Relaxed structures: P42/nmc ZrO2(001) on R-3m BaGeF6(10-10)

4 cells of ZrO2(001) on 1 of BaGeF6(10-10), with [010] along [0001]; the film is strained by +1.1% and −1.9% in the plane and +0.4% along its normal. The learned potential PET-MAD placed the film on the substrate, for up to three pairs of terminations. DFT then relaxed up to 6 Å on each side of the interface, with the rest of the substrate held and the rest of the film rigid, and the same atoms of each slab alone.

The interface (9 Ba, 54 F, 9 Ge, 56 O and 28 Zr atoms), relaxed in r2SCAN+rVV10:
156
Lattice="7.0581 0 0 0 7.2708 0 0 0 51.84" pbc="T T F"
F 4.658 -0.001 6.56
F 6.936 1.234 7.237
F 6.95 6.05 7.231
Ge 5.839 0.001 7.902
Ba 2.263 0.004 8.098
F 4.759 1.268 8.676
F 0.053 3.642 8.704
F 4.768 5.995 8.671
F 2.269 2.406 9.261
F 2.269 4.872 9.265
F 6.872 0.002 9.423
Ge 1.195 3.638 10.05
Ba 4.772 3.637 10.094
F 2.435 0.002 10.788
F 0.179 2.378 10.851
F 0.178 4.895 10.854
F 2.341 3.635 11.443
F 4.593 1.245 11.496
F 4.596 6.026 11.493
Ba 7.042 0.003 12.183
Ge 3.525 7.27 12.233
F 2.45 1.254 12.948
F 4.803 3.635 12.875
F 2.45 6.017 12.948
F 6.961 2.381 13.599
F 6.961 4.889 13.599
F 4.608 0 13.672
Ba 2.353 3.635 14.323
Ge 5.882 3.635 14.323
F 0.098 0 14.974
F 4.803 2.381 15.047
F 4.803 4.889 15.047
F 2.255 1.254 15.698
F 2.255 6.017 15.698
F 6.961 3.635 15.771
Ge 1.176 0 16.422
Ba 4.705 0 16.422
F 0.098 1.254 17.146
F 2.45 3.635 17.073
F 0.098 6.017 17.146
F 4.608 2.381 17.797
F 4.608 4.889 17.797
F 2.255 0 17.87
Ba 0 3.635 18.521
Ge 3.529 3.635 18.521
F 4.803 0 19.172
F 2.45 2.381 19.245
F 2.45 4.889 19.245
F 6.961 1.254 19.896
F 6.961 6.017 19.896
F 4.608 3.635 19.969
Ba 2.358 0.014 20.631
Ge 5.887 7.262 20.615
F 4.8 6.013 21.326
F 4.835 1.239 21.379
F 0.023 3.761 21.401
F 2.181 2.486 21.837
F 6.983 7.225 22.046
F 2.188 4.987 22.157
Ba 4.657 3.635 22.75
Ge 1.168 3.629 22.796
F 2.657 0.329 23.333
F 0.086 2.328 23.44
F 0.106 4.791 23.694
F 2.32 3.412 24.118
F 4.792 6.151 24.068
F 4.713 1.374 24.39
Ge 3.609 0.016 24.836
Ba 0.167 7.259 24.766
F 2.54 5.907 25.124
F 2.506 1.021 25.813
F 4.67 7.139 26.365
O 0.318 6.98 27.39
O 0.501 3.259 27.58
O 4.109 2.403 27.682
O 2.891 5.774 27.826
Zr 3.841 0.451 28.389
Zr 0.748 5.164 28.353
Zr 0.315 1.472 28.465
Zr 3.91 4.128 28.633
O 5.755 4.911 29.056
O 2.193 1.17 29.242
O 5.591 0.853 29.423
O 2.087 4.321 29.745
O 0.536 6.337 30.147
O 3.873 6.37 30.201
O 0.312 2.499 30.278
O 4.013 2.901 30.343
Zr 5.744 6.017 31.009
Zr 2.159 2.423 31.143
Zr 5.67 2.277 31.318
Zr 2.196 5.915 31.327
O 2.195 0.612 32.14
O 5.753 4.26 32.084
O 5.696 0.441 32.208
O 2.163 4.099 32.324
O 0.306 2.336 32.822
O 4.04 2.336 32.828
O 0.506 5.985 32.784
O 3.851 5.961 32.802
Zr 0.394 0.52 33.803
Zr 3.923 0.52 33.803
Zr 0.394 4.156 33.803
Zr 3.923 4.156 33.803
O 2.159 0.52 34.864
O 5.688 0.52 34.864
O 2.159 4.155 34.864
O 5.688 4.155 34.864
O 0.395 2.339 35.372
O 3.924 2.339 35.372
O 0.395 5.974 35.372
O 3.924 5.974 35.372
Zr 2.158 2.336 36.435
Zr 5.687 2.336 36.435
Zr 2.158 5.971 36.435
Zr 5.687 5.971 36.435
O 2.157 0.518 37.462
O 5.686 0.518 37.462
O 2.157 4.154 37.462
O 5.686 4.154 37.462
O 0.391 2.337 37.996
O 3.92 2.337 37.996
O 0.391 5.973 37.996
O 3.92 5.973 37.996
Zr 0.394 0.52 39.022
Zr 3.923 0.52 39.022
Zr 0.394 4.156 39.022
Zr 3.923 4.156 39.022
O 2.159 0.524 40.055
O 5.688 0.524 40.055
O 2.159 4.159 40.055
O 5.688 4.159 40.055
O 0.395 2.34 40.644
O 3.924 2.34 40.644
O 0.395 5.976 40.644
O 3.924 5.976 40.644
Zr 2.158 2.331 41.675
Zr 5.687 2.331 41.675
Zr 2.158 5.966 41.675
Zr 5.687 5.966 41.675
O 2.169 0.514 42.63
O 5.698 0.514 42.63
O 2.169 4.15 42.63
O 5.698 4.15 42.63
O 0.407 2.332 43.364
O 3.936 2.332 43.364
O 0.407 5.968 43.364
O 3.936 5.968 43.364
Zr 0.408 0.515 44.285
Zr 3.937 0.515 44.285
Zr 0.408 4.15 44.285
Zr 3.937 4.15 44.285
O 2.172 0.517 45.262
O 5.701 0.517 45.262
O 2.172 4.153 45.262
O 5.701 4.153 45.262

The strained slab of P42/nmc ZrO2(001) alone (56 O and 28 Zr atoms), relaxed in r2SCAN+rVV10:
84
Lattice="7.0581 0 0 0 7.2708 0 0 0 30.72" pbc="T T F"
O 3.934 2.389 6.536
O 0.406 3.182 6.512
O 3.933 6.025 6.536
O 0.405 6.818 6.512
Zr 3.935 0.523 7.449
Zr 0.406 1.397 7.407
Zr 3.934 4.158 7.449
Zr 0.406 5.033 7.407
O 2.173 1.004 8.353
O 5.697 1.004 8.353
O 2.173 4.639 8.353
O 5.696 4.64 8.352
O 0.406 2.614 9.211
O 3.935 2.844 9.232
O 0.406 6.249 9.211
O 3.935 6.479 9.232
Zr 2.18 2.337 10.177
Zr 5.69 2.336 10.177
Zr 2.18 5.972 10.177
Zr 5.69 5.972 10.177
O 2.163 0.542 11.159
O 5.704 0.541 11.159
O 2.164 4.177 11.159
O 5.704 4.177 11.159
O 0.404 2.339 11.76
O 3.934 2.328 11.753
O 0.405 5.974 11.76
O 3.933 5.964 11.753
Zr 0.407 0.515 12.758
Zr 3.936 0.515 12.758
Zr 0.407 4.151 12.758
Zr 3.936 4.151 12.758
O 2.171 0.514 13.82
O 5.7 0.514 13.82
O 2.171 4.15 13.82
O 5.7 4.15 13.82
O 0.407 2.333 14.328
O 3.936 2.333 14.328
O 0.407 5.969 14.328
O 3.936 5.969 14.328
Zr 2.171 2.331 15.39
Zr 5.7 2.331 15.39
Zr 2.171 5.966 15.39
Zr 5.7 5.966 15.39
O 2.17 0.513 16.417
O 5.699 0.513 16.417
O 2.17 4.149 16.417
O 5.699 4.149 16.417
O 0.404 2.332 16.951
O 3.933 2.332 16.951
O 0.404 5.967 16.951
O 3.933 5.967 16.951
Zr 0.407 0.515 17.977
Zr 3.936 0.515 17.977
Zr 0.407 4.151 17.977
Zr 3.936 4.151 17.977
O 2.171 0.518 19.01
O 5.7 0.518 19.01
O 2.171 4.154 19.01
O 5.7 4.154 19.01
O 0.408 2.335 19.6
O 3.937 2.335 19.6
O 0.408 5.971 19.6
O 3.937 5.971 19.6
Zr 2.17 2.325 20.63
Zr 5.699 2.325 20.63
Zr 2.17 5.961 20.63
Zr 5.699 5.961 20.63
O 2.181 0.509 21.585
O 5.71 0.509 21.585
O 2.181 4.144 21.585
O 5.71 4.144 21.585
O 0.419 2.327 22.319
O 3.949 2.327 22.319
O 0.419 5.962 22.319
O 3.949 5.962 22.319
Zr 0.42 0.51 23.24
Zr 3.949 0.51 23.24
Zr 0.42 4.145 23.24
Zr 3.949 4.145 23.24
O 2.184 0.512 24.217
O 5.713 0.512 24.217
O 2.184 4.147 24.217
O 5.713 4.147 24.217
